Relaxed point defects in Lu3Al5O12 (Ia-3d)

Each is one defect in a periodic cell, named by the atoms that it adds and removes. Nearby atoms may have rearranged, and its site needn't be the most stable one. Unless it was free, the lattice is the bulk crystal's, which may come from another functional.

One Lu vacancy (Al20Lu11O48, charge -2, atomic moments summing to 0.9 μB), loosely relaxed in r2SCAN:
79
Lattice="5.9488 5.9488 -5.9488 5.9488 5.9488 5.9488 5.9488 -5.9488 -5.9488" pbc="T T T"
O 11.441 0.697 -10.206
Al 10.494 -0.001 -8.927
O 13.117 2.531 -8.564
O 9.302 1.193 -8.323
Al 11.899 2.989 -7.436
O 8.31 3.301 -7.156
O 7.734 -0.353 -6.586
O 6.573 -4.162 -6.336
O 11.271 1.783 -6.315
O 12.513 4.175 -6.282
Al 8.933 -1.491 -5.971
Lu 8.938 1.477 -5.959
Al 8.925 4.455 -5.971
Lu 14.887 4.47 -5.949
Al 5.962 5.954 -5.929
O 6.565 1.771 -5.624
O 7.707 5.584 -5.516
O 10.122 -0.366 -5.321
O 13.682 6.3 -5.32
O 8.3 -2.598 -4.769
O 9.552 3.335 -4.764
O 14.259 2.645 -4.75
Al 5.95 2.957 -4.469
Lu 11.886 2.977 -4.46
Lu 5.975 -3.034 -4.434
O 6.314 -0.592 -4.178
O 12.225 0.641 -4.152
O 11.524 5.345 -4.172
O 9.384 7.227 -3.674
O 8.594 1.177 -3.617
O 15.251 4.754 -3.583
O 4.737 2.348 -3.344
O 7.169 3.416 -3.342
O 13.089 8.287 -3.33
Lu 4.459 -0.001 -2.978
Al 7.448 -0.001 -2.979
Lu 10.412 -0.001 -2.979
Al 2.98 2.977 -2.973
Al 8.908 2.995 -2.974
Al 10.335 5.947 -2.979
Lu 13.392 5.947 -2.98
Al 8.908 8.901 -2.983
O 4.737 -2.351 -2.613
O 10.697 2.349 -2.614
O 13.088 3.608 -2.627
O 2.61 1.2 -2.385
O 8.594 -1.179 -2.341
O 9.385 4.669 -2.283
O 6.314 0.59 -1.78
O 11.524 6.55 -1.785
O 5.491 5.249 -1.7
Lu 5.975 3.033 -1.524
Al 11.89 2.993 -1.488
Lu 11.888 8.917 -1.499
O 8.299 2.596 -1.188
O 3.565 3.298 -1.201
O 9.552 8.56 -1.193
O 4.191 -0.369 -0.629
O 10.123 0.364 -0.635
O 7.707 6.311 -0.442
O 11.306 4.17 -0.328
Lu 8.896 4.496 -0.054
Al 5.946 0.005 -0.003
Lu 2.948 1.451 0.045
Al 8.933 1.489 0.014
Al 5.963 5.941 -0.028
Al 11.895 5.942 -0.005
Al 8.925 7.439 0.014
O 5.357 1.777 0.319
O 6.573 4.159 0.379
O 11.271 10.111 0.358
O 10.14 6.315 0.621
O 9.515 2.649 1.192
Al 5.942 2.953 1.48
O 8.559 4.747 2.377
O 4.749 3.597 2.606
Al 8.93 2.97 2.965
Al 7.427 5.948 2.97
O 6.277 5.305 4.144

One interstitial O atom (Al20Lu12O49, charge -2), loosely relaxed in r2SCAN:
81
Lattice="5.9488 5.9488 -5.9488 5.9488 5.9488 5.9488 5.9488 -5.9488 -5.9488" pbc="T T T"
O 11.502 0.178 -10.312
Al 8.934 -2.947 -8.932
Al 10.439 0.119 -8.877
Al 8.924 2.977 -8.898
O 11.474 1.512 -8.565
O 13.308 2.703 -8.524
O 9.089 1.175 -8.229
Al 11.843 2.857 -7.482
O 8.285 3.351 -7.137
O 7.696 -0.396 -6.553
O 6.565 -4.175 -6.275
O 12.478 4.141 -6.316
O 11.201 1.803 -6.136
Al 8.933 -1.489 -5.978
Al 8.95 4.478 -5.965
Lu 14.895 4.467 -5.976
Al 5.941 -0.031 -5.935
Al 11.864 0.005 -5.946
Lu 8.9 1.49 -5.938
O 6.569 1.745 -5.587
O 7.752 5.599 -5.398
O 13.682 6.29 -5.353
O 10.104 -0.365 -5.308
O 8.359 -2.608 -4.777
O 14.269 2.642 -4.764
O 9.524 3.375 -4.733
Al 5.944 2.99 -4.49
Lu 11.892 3.013 -4.461
Lu 5.955 -3.027 -4.328
O 6.319 -0.618 -4.168
O 12.27 0.627 -4.173
O 11.514 5.34 -4.178
O 8.561 1.232 -3.602
O 15.219 4.783 -3.555
O 9.273 7.164 -3.618
O 4.749 2.379 -3.352
O 13.098 8.305 -3.362
O 7.139 3.586 -3.348
Lu 4.469 0.001 -2.967
Al 7.46 -0.002 -2.976
Lu 10.432 0.075 -2.974
Al 8.898 3.018 -2.975
Al 10.363 5.947 -2.98
Lu 13.376 5.915 -2.975
Lu 7.286 6.088 -2.971
O 4.685 -2.168 -2.555
O 10.691 2.392 -2.605
O 13.088 3.584 -2.593
O 8.679 -1.102 -2.352
O 2.619 1.203 -2.381
O 9.233 4.777 -2.324
O 6.322 0.612 -1.787
O 11.522 6.536 -1.778
O 5.524 5.18 -1.703
Lu 5.94 3.001 -1.505
Lu 11.902 8.851 -1.519
Al 11.891 2.977 -1.444
O 8.312 2.623 -1.181
O 3.579 3.304 -1.21
O 9.6 8.549 -1.215
O 10.132 0.377 -0.675
O 4.187 -0.318 -0.612
O 7.678 6.357 -0.628
O 11.241 4.161 -0.323
Al 5.958 -0.017 -0.024
Lu 2.966 1.488 0.005
Al 8.944 1.479 0.004
Lu 8.907 4.469 0.005
Al 8.917 7.454 -0.024
O 11.265 10.014 0.22
O 5.354 1.783 0.342
O 6.598 4.187 0.37
O 10.102 6.311 0.609
O 9.559 2.578 1.238
Al 5.971 2.979 1.464
O 8.549 4.748 2.322
O 4.79 3.608 2.596
Al 3.064 3.049 2.945
Al 7.448 5.951 2.951
O 6.319 5.328 4.133
Al 5.974 5.875 5.868

One interstitial O atom (Al20Lu12O49, charge -1, atomic moments summing to 0.9 μB), loosely relaxed in r2SCAN:
81
Lattice="5.9488 5.9488 -5.9488 5.9488 5.9488 5.9488 5.9488 -5.9488 -5.9488" pbc="T T T"
O 11.437 -0.111 -10.255
O 11.784 1.452 -8.921
Al 10.433 0.057 -8.836
O 13.222 3.025 -8.474
O 9.21 1.207 -8.256
Al 11.824 2.931 -7.474
O 8.279 3.344 -7.148
O 7.713 -0.371 -6.567
O 11.238 1.772 -6.268
O 12.426 4.167 -6.252
O 6.524 -4.173 -6.198
Al 8.944 -1.476 -5.974
Al 11.891 -0.004 -5.959
Al 8.943 4.465 -5.973
Lu 14.876 4.472 -5.975
Lu 8.901 1.493 -5.942
Al 11.888 5.94 -5.94
O 6.575 1.762 -5.594
O 7.728 5.576 -5.38
O 10.119 -0.351 -5.311
O 13.678 6.301 -5.337
O 8.354 -2.587 -4.762
O 14.257 2.637 -4.764
O 9.542 3.351 -4.75
Al 5.921 2.978 -4.49
Lu 11.893 2.993 -4.461
Lu 6.022 -2.821 -4.378
O 6.317 -0.56 -4.166
O 12.277 0.643 -4.202
O 11.507 5.37 -4.151
O 8.561 1.227 -3.612
O 9.176 7.157 -3.56
O 15.17 4.767 -3.506
O 13.112 8.293 -3.357
O 4.738 2.374 -3.338
O 7.141 3.554 -3.346
Al 2.975 -2.964 -2.971
Al 8.986 -2.899 -2.973
Lu 4.454 0.017 -2.953
Lu 10.435 0.07 -2.986
Al 8.918 2.971 -2.971
Al 14.857 2.995 -2.968
Lu 7.36 5.811 -3.034
Lu 13.378 5.937 -2.971
Al 10.359 5.973 -2.961
Al 7.466 0.007 -2.947
O 4.665 -2.223 -2.566
O 10.69 2.354 -2.597
O 13.066 3.561 -2.589
O 2.601 1.206 -2.357
O 8.717 -1.056 -2.315
O 9.272 4.734 -2.346
O 6.31 0.613 -1.767
O 11.515 6.576 -1.771
O 5.536 5.196 -1.692
Lu 5.926 2.965 -1.482
Lu 11.902 8.863 -1.522
Al 11.878 2.958 -1.439
O 8.308 2.615 -1.184
O 3.575 3.295 -1.19
O 9.558 8.552 -1.223
O 7.699 6.33 -0.667
O 4.163 -0.312 -0.607
O 10.148 0.387 -0.626
O 11.265 4.197 -0.348
Lu 2.949 1.49 0.027
Al 8.943 1.487 0.016
Lu 8.917 4.468 0.007
Al 11.888 5.962 0.002
Al 8.903 7.448 -0.029
O 11.237 9.999 0.211
O 5.323 1.781 0.368
O 6.602 4.174 0.373
O 10.102 6.321 0.613
O 9.576 2.603 1.222
Al 5.972 2.975 1.476
O 8.549 4.759 2.32
O 4.78 3.586 2.603
Al 7.444 5.962 2.938
O 6.315 5.349 4.129
Al 5.953 5.892 5.861

One interstitial Lu atom (Al20Lu13O48, charge +3), loosely relaxed in r2SCAN:
81
Lattice="5.9488 5.9488 -5.9488 5.9488 5.9488 5.9488 5.9488 -5.9488 -5.9488" pbc="T T T"
O 11.383 0.147 -10.017
O 13.078 2.216 -8.762
Lu 10.834 1.687 -8.693
Al 10.265 -0.87 -8.61
O 9.27 0.568 -8.008
Al 12.415 3.34 -7.489
O 8.55 3.255 -7.303
O 11.509 1.94 -6.556
O 7.605 -0.465 -6.426
O 6.509 -4.148 -6.143
O 12.648 4.316 -6.123
Al 9.02 -1.396 -6.022
Al 9.004 4.413 -6.012
Lu 8.819 1.456 -5.894
Lu 14.88 4.486 -5.914
O 6.623 1.848 -5.671
O 10.179 -0.246 -5.37
O 7.74 5.513 -5.387
O 13.646 6.425 -5.224
O 8.511 -2.601 -4.853
O 14.17 2.494 -4.77
O 9.55 3.27 -4.787
Lu 6.369 -2.445 -4.596
Al 5.974 2.972 -4.482
Lu 11.859 2.978 -4.5
O 6.313 -0.33 -4.208
O 12.223 0.676 -4.191
O 11.498 5.332 -4.169
O 15.013 4.58 -3.778
O 9.29 7.117 -3.633
O 8.604 1.174 -3.543
O 4.763 2.417 -3.33
O 7.198 3.516 -3.334
O 12.955 8.347 -3.317
Al 14.753 2.896 -3.066
Lu 7.48 5.807 -3.068
Lu 10.428 0.02 -3.003
Lu 4.495 0.106 -2.96
Al 8.977 2.944 -2.959
Al 10.398 5.936 -2.971
Lu 13.324 5.858 -2.982
Al 8.955 8.849 -3.032
Al 7.42 0.081 -2.924
O 5.175 -2.089 -2.677
O 10.697 2.307 -2.612
O 13.036 3.539 -2.585
O 8.215 -1.391 -2.385
O 9.304 4.707 -2.371
O 2.612 1.262 -2.266
O 11.51 6.599 -1.786
O 6.331 0.684 -1.71
O 5.76 5.325 -1.722
O 3.722 3.686 -1.455
Lu 11.746 8.907 -1.49
Lu 6.104 2.923 -1.441
Al 11.838 2.927 -1.448
O 9.47 8.576 -1.241
O 8.391 2.634 -1.106
O 7.789 6.268 -0.662
O 4.209 -0.348 -0.634
O 10.087 0.348 -0.614
O 11.2 4.194 -0.366
Lu 2.944 1.415 0.006
Lu 8.96 4.517 -0.047
Al 6.043 5.99 -0.008
Al 11.857 6.061 -0.041
Al 8.919 7.429 -0.03
Al 11.855 11.844 0.038
Al 5.952 0.074 0.068
Al 8.961 1.501 0.121
O 5.226 1.835 0.338
O 11.244 10.056 0.301
O 6.601 4.178 0.411
O 10.148 6.37 0.602
O 9.532 2.545 1.505
Al 5.83 3.024 1.472
O 8.554 4.933 2.3
O 4.675 3.673 2.632
Al 8.501 3.282 2.822
Al 7.401 6.081 2.986
O 6.317 5.357 4.166

One interstitial Lu atom (Al20Lu13O48, charge +2, atomic moments summing to 0.8 μB), loosely relaxed in r2SCAN:
81
Lattice="5.9488 5.9488 -5.9488 5.9488 5.9488 5.9488 5.9488 -5.9488 -5.9488" pbc="T T T"
O 11.386 0.074 -9.996
Lu 10.894 1.735 -8.758
O 13.138 2.237 -8.679
Al 10.274 -0.83 -8.634
O 9.272 0.623 -8.091
Al 12.409 3.342 -7.464
O 8.522 3.277 -7.293
O 7.623 -0.434 -6.471
O 11.512 1.935 -6.542
O 6.541 -4.161 -6.191
O 12.655 4.323 -6.106
Al 9 -1.406 -6.016
Al 8.998 4.42 -6.003
Lu 8.838 1.458 -5.943
Lu 14.891 4.486 -5.917
Al 5.909 5.903 -5.897
O 6.629 1.848 -5.667
O 10.168 -0.251 -5.375
O 7.741 5.521 -5.373
O 13.642 6.425 -5.224
O 8.523 -2.618 -4.846
O 14.176 2.485 -4.773
O 9.55 3.266 -4.793
Lu 6.34 -2.51 -4.606
Al 5.973 2.974 -4.481
Lu 11.861 2.969 -4.503
O 6.316 -0.334 -4.213
O 12.215 0.672 -4.179
O 11.491 5.329 -4.169
O 15.016 4.577 -3.779
O 8.6 1.174 -3.559
O 9.292 7.11 -3.631
O 4.762 2.405 -3.335
O 7.197 3.518 -3.336
O 12.932 8.334 -3.309
Al 14.769 2.897 -3.068
Lu 10.412 0.009 -2.993
Lu 4.499 0.085 -2.962
Al 8.967 2.937 -2.969
Lu 7.478 5.805 -3.04
Lu 13.324 5.849 -2.976
Al 10.395 5.928 -2.967
Al 8.95 8.851 -3.02
Al 7.416 0.077 -2.934
O 5.181 -2.057 -2.626
O 10.692 2.304 -2.619
O 13.04 3.534 -2.599
O 8.277 -1.349 -2.367
O 9.3 4.699 -2.376
O 2.622 1.262 -2.266
O 11.503 6.592 -1.781
O 6.33 0.685 -1.71
O 5.752 5.332 -1.704
Lu 6.084 2.939 -1.452
Al 11.845 2.922 -1.465
O 3.713 3.691 -1.456
Lu 11.743 8.897 -1.486
O 9.495 8.569 -1.229
O 8.377 2.63 -1.128
O 4.207 -0.343 -0.615
O 10.091 0.366 -0.592
O 7.793 6.25 -0.647
O 11.209 4.191 -0.394
Lu 2.945 1.416 0.004
Lu 8.964 4.493 -0.026
Al 6.04 5.996 -0.001
Al 11.869 6.041 -0.034
Al 8.925 7.418 -0.031
Al 5.952 0.08 0.071
Al 8.941 1.513 0.116
O 5.225 1.838 0.332
O 11.247 10.054 0.294
O 6.589 4.176 0.417
O 10.149 6.351 0.606
O 9.447 2.603 1.461
Al 5.821 3.022 1.474
O 8.542 4.935 2.322
O 4.672 3.671 2.632
Al 8.48 3.269 2.827
Al 7.398 6.087 3.001
O 6.31 5.359 4.175

One interstitial Al atom (Al21Lu12O48, charge +3), loosely relaxed in r2SCAN:
81
Lattice="5.9488 5.9488 -5.9488 5.9488 5.9488 5.9488 5.9488 -5.9488 -5.9488" pbc="T T T"
O 11.484 0.684 -10.009
Al 10.375 -0.411 -9.138
O 13.002 2.262 -8.55
O 10.78 3.351 -8.545
O 9.433 1.057 -8.372
Al 11.171 1.487 -8.216
Al 12.173 3.351 -7.418
O 8.358 3.281 -7.18
O 7.709 -0.341 -6.566
O 11.402 1.896 -6.47
O 6.541 -4.164 -6.285
O 12.613 4.316 -6.138
Al 8.948 -1.457 -5.981
Al 8.952 4.448 -5.98
Lu 14.867 4.472 -5.956
Lu 8.824 1.494 -5.87
O 6.569 1.795 -5.585
O 10.144 -0.284 -5.387
O 7.729 5.585 -5.35
O 13.68 6.4 -5.279
O 8.322 -2.601 -4.768
O 14.191 2.535 -4.769
O 9.546 3.318 -4.754
Lu 6.013 -2.839 -4.571
Al 5.956 2.966 -4.449
Lu 11.89 2.976 -4.439
O 6.264 -0.617 -4.165
O 12.234 0.611 -4.174
O 11.538 5.363 -4.147
O 15.041 4.619 -3.711
O 8.548 1.186 -3.599
O 9.267 7.148 -3.591
O 4.736 2.372 -3.328
O 7.137 3.599 -3.304
O 13.097 8.328 -3.318
Al 7.41 0.018 -2.984
Lu 10.389 -0.01 -2.982
Lu 4.435 0.116 -3.016
Al 14.781 2.912 -2.993
Al 8.946 2.956 -2.965
Lu 7.549 5.834 -3.048
Al 10.424 5.973 -2.956
Lu 13.354 5.971 -2.977
O 10.684 2.303 -2.626
O 13.057 3.572 -2.62
O 9.326 4.729 -2.368
O 8.418 -1.274 -2.349
O 2.584 1.204 -2.321
O 6.296 0.635 -1.769
O 5.584 5.551 -1.84
O 11.536 6.625 -1.771
Lu 5.991 2.896 -1.458
Al 11.865 2.954 -1.51
Lu 11.888 8.942 -1.479
O 3.617 3.386 -1.254
O 8.322 2.616 -1.206
O 9.522 8.588 -1.209
O 4.211 -0.38 -0.653
O 7.733 6.264 -0.652
O 10.122 0.347 -0.613
O 11.276 4.199 -0.407
Al 11.91 0.017 -0.037
Lu 2.986 1.489 -0.018
Al 8.948 1.512 0.015
Lu 8.947 4.471 -0.031
Al 6.007 5.923 0.047
Al 11.878 5.976 -0.03
Al 8.908 7.422 -0.031
Al 5.956 0.077 0.071
O 6.555 4.166 0.327
O 5.29 1.794 0.378
O 11.266 10.188 0.468
O 10.13 6.326 0.601
O 9.569 2.667 1.201
Al 5.942 2.991 1.492
O 8.607 4.781 2.373
O 4.74 3.625 2.616
Al 3.009 2.959 2.946
Al 8.867 3.032 2.916
Al 7.426 5.947 2.977
O 6.299 5.313 4.173

O in place of one Lu atom (Al20Lu11O49, charge +1, atomic moments summing to 1.8 μB), loosely relaxed in r2SCAN:
80
Lattice="5.9488 5.9488 -5.9488 5.9488 5.9488 5.9488 5.9488 -5.9488 -5.9488" pbc="T T T"
O 11.656 0.54 -9.934
Al 10.258 -0.003 -8.923
O 13.124 2.565 -8.577
O 9.235 1.205 -8.29
Al 11.9 3.001 -7.427
O 8.302 3.327 -7.164
O 7.711 -0.351 -6.595
O 11.3 1.767 -6.331
O 12.511 4.185 -6.276
O 6.506 -4.176 -6.242
Al 8.93 -1.47 -5.992
Lu 8.906 1.5 -5.964
Al 8.94 4.462 -5.971
Lu 14.842 4.457 -5.953
Al 11.88 5.939 -5.938
O 6.564 1.764 -5.637
O 7.725 5.601 -5.501
O 10.159 -0.335 -5.43
O 13.655 6.314 -5.315
O 8.319 -2.579 -4.786
O 9.555 3.332 -4.759
O 14.254 2.627 -4.743
Al 5.925 2.933 -4.5
Lu 11.892 2.992 -4.454
Lu 6.007 -2.862 -4.44
O 6.311 -0.603 -4.176
O 11.485 5.328 -4.163
O 12.223 0.649 -4.125
O 9.352 7.235 -3.669
O 8.571 1.183 -3.625
O 15.175 4.75 -3.619
O 7.186 3.354 -3.356
O 13.079 8.323 -3.355
O 4.742 2.346 -3.343
Al 8.906 -2.942 -2.972
Lu 4.446 -0.003 -2.981
Al 7.432 0.004 -2.971
Lu 10.41 0.009 -2.964
Al 8.951 2.977 -2.97
Al 14.858 2.963 -2.978
O 6.627 5.816 -3.038
Al 10.32 5.938 -2.97
Lu 13.29 5.951 -2.979
O 4.738 -2.339 -2.605
O 10.687 2.332 -2.597
O 13.078 3.58 -2.599
O 8.595 -1.142 -2.327
O 2.601 1.204 -2.345
O 9.325 4.684 -2.291
O 5.691 5.323 -1.992
O 6.305 0.621 -1.775
O 11.487 6.581 -1.796
Lu 5.985 2.868 -1.49
Al 11.877 2.967 -1.463
Lu 11.888 8.91 -1.509
O 8.308 2.586 -1.176
O 3.646 3.382 -1.245
O 9.548 8.573 -1.201
O 4.192 -0.353 -0.633
O 10.162 0.344 -0.523
O 7.716 6.299 -0.45
O 11.274 4.193 -0.359
Lu 2.93 1.472 -0.005
Al 8.932 1.479 0.033
Lu 8.903 4.49 -0.03
Al 11.881 5.958 -0.021
Al 8.932 7.441 0.01
Al 6.012 6.011 0.086
O 6.501 4.18 0.291
O 5.31 1.758 0.37
O 11.298 10.131 0.37
O 10.142 6.318 0.623
O 9.601 2.569 1.237
Al 5.927 2.991 1.464
O 8.55 4.749 2.332
O 4.726 3.611 2.595
Al 8.917 2.993 2.967
Al 7.441 5.949 2.97
O 6.275 5.301 4.121
Al 6.015 5.895 5.863

O in place of one Lu atom (Al20Lu11O49, charge -1), loosely relaxed in r2SCAN:
80
Lattice="5.9488 5.9488 -5.9488 5.9488 5.9488 5.9488 5.9488 -5.9488 -5.9488" pbc="T T T"
O 11.624 0.598 -9.942
Al 10.265 0.002 -8.929
O 13.114 2.635 -8.576
O 9.225 1.204 -8.299
Al 11.903 3.022 -7.429
O 8.297 3.32 -7.161
O 7.711 -0.354 -6.605
O 11.303 1.784 -6.33
O 12.504 4.192 -6.259
O 6.515 -4.176 -6.239
Al 8.935 -1.474 -6.013
Al 8.93 4.457 -5.968
Lu 14.847 4.456 -5.955
Lu 8.898 1.495 -5.949
Al 11.879 5.948 -5.933
O 6.555 1.758 -5.65
O 10.169 -0.34 -5.486
O 7.726 5.592 -5.501
O 13.661 6.304 -5.304
O 8.316 -2.546 -4.788
O 9.562 3.324 -4.768
O 14.246 2.629 -4.747
Al 5.954 2.928 -4.48
Lu 6.014 -2.874 -4.425
Lu 11.871 2.99 -4.442
O 6.315 -0.593 -4.175
O 11.473 5.336 -4.161
O 12.221 0.638 -4.139
O 8.621 1.139 -3.66
O 9.352 7.254 -3.672
O 15.175 4.746 -3.607
O 4.718 2.336 -3.363
O 13.069 8.322 -3.36
O 7.164 3.308 -3.331
Lu 4.445 0 -2.981
Al 7.461 0 -2.98
Lu 10.407 0.002 -2.967
Al 8.917 2.989 -2.972
O 6.625 5.936 -2.991
Al 10.249 5.949 -2.979
Lu 13.27 5.949 -2.981
O 4.718 -2.335 -2.597
O 10.692 2.303 -2.595
O 13.07 3.577 -2.598
O 2.596 1.198 -2.354
O 8.617 -1.141 -2.298
O 9.347 4.648 -2.285
O 5.68 5.353 -1.975
O 6.314 0.594 -1.785
O 11.474 6.562 -1.798
Lu 6.013 2.875 -1.534
Al 11.866 2.961 -1.459
Lu 11.87 8.911 -1.515
O 8.317 2.549 -1.169
O 3.639 3.361 -1.248
O 9.56 8.574 -1.188
O 4.191 -0.362 -0.631
O 10.169 0.341 -0.486
O 7.724 6.305 -0.452
O 11.298 4.185 -0.338
Al 0.077 -0.057 -0.062
Lu 8.909 4.487 -0.101
Al 11.879 5.951 -0.026
Al 8.931 7.438 0.011
Lu 2.96 1.464 0.095
Al 8.936 1.474 0.052
Al 6.023 6.007 0.057
O 5.35 1.766 0.329
O 6.515 4.177 0.28
O 11.302 10.117 0.374
O 10.141 6.31 0.622
O 9.591 2.585 1.238
Al 5.915 2.991 1.449
O 8.544 4.749 2.343
O 4.744 3.652 2.587
Al 2.969 2.964 2.963
Al 8.907 2.997 2.964
Al 7.43 5.949 2.97
Al 8.906 8.9 2.974
O 6.279 5.31 4.136

O in place of one Lu atom (Al20Lu11O49, charge -3), loosely relaxed in r2SCAN:
80
Lattice="5.9488 5.9488 -5.9488 5.9488 5.9488 5.9488 5.9488 -5.9488 -5.9488" pbc="T T T"
O 11.323 0.797 -10.362
Al 10.527 -0.082 -8.798
O 13.124 2.598 -8.581
O 9.343 1.189 -8.337
Al 11.908 2.981 -7.441
O 8.331 3.281 -7.164
O 7.779 -0.345 -6.599
O 6.592 -4.141 -6.357
O 11.263 1.778 -6.315
O 12.509 4.172 -6.277
Al 9.027 -1.477 -6.004
Al 8.929 4.455 -5.991
Lu 14.901 4.462 -5.952
Lu 8.937 1.478 -5.918
Al 11.9 5.948 -5.945
O 6.568 1.784 -5.611
O 7.704 5.58 -5.597
O 13.701 6.289 -5.32
O 10.081 -0.327 -5.164
O 8.332 -2.554 -4.772
O 14.257 2.647 -4.761
O 9.545 3.352 -4.759
Lu 6.039 -2.931 -4.456
Al 5.96 2.995 -4.455
Lu 11.878 2.984 -4.463
O 6.324 -0.573 -4.18
O 11.529 5.35 -4.167
O 12.233 0.655 -4.148
O 9.397 7.238 -3.671
O 8.582 1.21 -3.588
O 15.272 4.737 -3.565
O 6.242 5.994 -3.41
O 4.737 2.356 -3.348
O 7.152 3.402 -3.296
O 13.111 8.265 -3.32
Al 3.01 -2.995 -2.995
Lu 4.457 0.011 -2.976
Al 7.46 0.009 -2.969
Lu 10.402 0.024 -2.969
Al 8.9 3.021 -2.953
Lu 13.412 5.946 -2.982
Al 10.318 5.952 -2.973
Al 8.927 8.9 -2.992
O 13.083 3.613 -2.652
O 4.753 -2.343 -2.623
O 10.705 2.348 -2.614
O 2.609 1.175 -2.435
O 8.611 -1.162 -2.324
O 9.404 4.665 -2.267
O 6.312 0.579 -1.775
O 11.54 6.558 -1.785
Lu 5.964 3.017 -1.492
Al 11.895 3.011 -1.5
Lu 11.894 8.901 -1.495
O 5.161 5.1 -1.392
O 8.291 2.589 -1.172
O 3.487 3.195 -1.192
O 9.553 8.552 -1.19
O 10.125 0.373 -0.655
O 4.201 -0.365 -0.628
O 7.676 6.302 -0.447
O 11.345 4.196 -0.335
Lu 8.89 4.496 -0.083
Al 8.944 1.492 0.018
Al 5.942 5.923 0.047
Al 11.907 5.96 -0.014
Al 8.899 7.428 0.002
Lu 2.944 1.45 0.103
O 5.385 1.772 0.328
O 11.276 10.127 0.338
O 6.614 4.148 0.439
O 10.134 6.315 0.608
O 9.537 2.662 1.176
Al 5.954 2.934 1.505
O 8.575 4.731 2.383
O 4.774 3.593 2.629
Al 7.429 5.927 2.946
Al 8.919 8.903 2.974
O 6.277 5.294 4.114
Al 5.983 5.95 5.867

O in place of one Lu atom (Al20Lu11O49, charge -2, atomic moments summing to 0.9 μB), loosely relaxed in r2SCAN:
80
Lattice="5.9488 5.9488 -5.9488 5.9488 5.9488 5.9488 5.9488 -5.9488 -5.9488" pbc="T T T"
O 11.443 0.744 -10.168
Al 10.437 -0.068 -8.852
O 13.107 2.557 -8.57
O 9.31 1.189 -8.328
Al 11.904 2.994 -7.43
O 8.324 3.295 -7.163
O 7.743 -0.335 -6.588
O 6.542 -4.154 -6.304
O 11.269 1.792 -6.304
O 12.51 4.184 -6.274
Al 8.942 -1.478 -5.971
Al 8.926 4.459 -5.981
Lu 14.874 4.465 -5.961
Lu 8.936 1.487 -5.935
Al 11.893 5.954 -5.939
O 6.56 1.785 -5.616
O 7.694 5.589 -5.57
O 10.117 -0.355 -5.286
O 13.688 6.301 -5.314
O 8.298 -2.565 -4.76
O 9.548 3.348 -4.761
O 14.253 2.647 -4.748
Al 5.956 2.986 -4.461
Lu 6.023 -2.885 -4.436
Lu 11.881 2.993 -4.45
O 6.324 -0.576 -4.171
O 12.229 0.652 -4.155
O 11.518 5.349 -4.163
O 9.378 7.233 -3.68
O 8.602 1.182 -3.618
O 15.238 4.743 -3.585
O 6.37 5.73 -3.491
O 4.731 2.371 -3.34
O 7.167 3.373 -3.306
O 13.1 8.287 -3.334
Al 2.997 -2.979 -2.99
Lu 4.46 0.018 -2.971
Al 7.46 0.015 -2.965
Lu 10.396 -0.003 -3
Al 2.966 2.964 -2.965
Al 8.919 3.007 -2.959
Al 10.298 5.95 -2.975
Lu 13.362 5.956 -2.978
Al 8.912 8.883 -2.978
O 4.744 -2.331 -2.606
O 10.704 2.326 -2.611
O 13.083 3.606 -2.618
O 2.603 1.192 -2.394
O 8.599 -1.166 -2.321
O 9.397 4.655 -2.269
O 6.314 0.598 -1.773
O 11.515 6.57 -1.788
O 5.371 5.222 -1.561
Lu 5.989 2.99 -1.494
Al 11.875 2.998 -1.483
Lu 11.886 8.899 -1.501
O 8.303 2.58 -1.17
O 3.546 3.286 -1.189
O 9.551 8.56 -1.186
O 4.191 -0.359 -0.622
O 10.144 0.362 -0.603
O 7.707 6.304 -0.443
O 11.33 4.202 -0.333
Lu 8.905 4.496 -0.085
Al 8.943 1.487 0.026
Al 5.983 5.958 0.032
Al 11.892 5.97 -0.013
Al 8.913 7.436 0.015
Lu 2.956 1.461 0.094
O 5.368 1.774 0.328
O 11.28 10.133 0.341
O 6.589 4.158 0.4
O 10.141 6.325 0.627
O 9.581 2.62 1.201
Al 5.938 2.954 1.489
O 8.573 4.743 2.366
O 4.754 3.604 2.617
Al 7.433 5.942 2.943
O 6.276 5.301 4.102
Al 5.983 5.935 5.828
